Relaxed crystal structures

Rb2Pb(SeO3)2 (R-3m), relaxed in r2SCAN+rVV10:
{"group": "R-3m", "cell": {"a": 5.925, "c": 20.107}, "sites": [["Rb", "6c", 0, 0, 0.1982], ["Pb", "3a", 0, 0, 0], ["Se", "6c", 0, 0, 0.3833], ["O", "18h", 0.1503, 0.8497, 0.5815]]}

RbLa(SeO3)2 (C2/c), relaxed in r2SCAN+rVV10:
{"group": "C2/c", "cell": {"a": 8.596, "b": 10.925, "c": 7.626, "beta": 105.67}, "sites": [["Rb", "4e", 0, 0.1589, 0.25], ["La", "4e", 0, 0.5629, 0.25], ["Se", "8f", 0.2017, 0.1231, 0.8054], ["O", "8f", 0.0948, 0.3844, 0.0763], ["O", "8f", 0.1807, 0.2668, 0.7222], ["O", "8f", 0.2158, 0.0341, 0.6287]]}

AgGa(SeO4)2 (C2/m), relaxed in r2SCAN+rVV10:
{"group": "C2/m", "cell": {"a": 8.026, "b": 5.4, "c": 7.143, "beta": 85.87}, "sites": [["Ag", "2a", 0, 0, 0], ["Ga", "2c", 0, 0, 0.5], ["Se", "4i", 0.372, 0, 0.2796], ["O", "4i", 0.2397, 0, 0.4679], ["O", "4i", 0.2958, 0, 0.0773], ["O", "8j", 0.0062, 0.2516, 0.7026]]}

AgGa(SeO4)2 (R-3), relaxed in r2SCAN+rVV10:
{"group": "R-3", "cell": {"a": 4.832, "c": 21.583}, "sites": [["Ga", "3a", 0, 0, 0], ["Ag", "3b", 0, 0, 0.5], ["Se", "6c", 0, 0, 0.2541], ["O", "6c", 0, 0, 0.1792], ["O", "18f", 0.3352, 0.0171, 0.054]]}
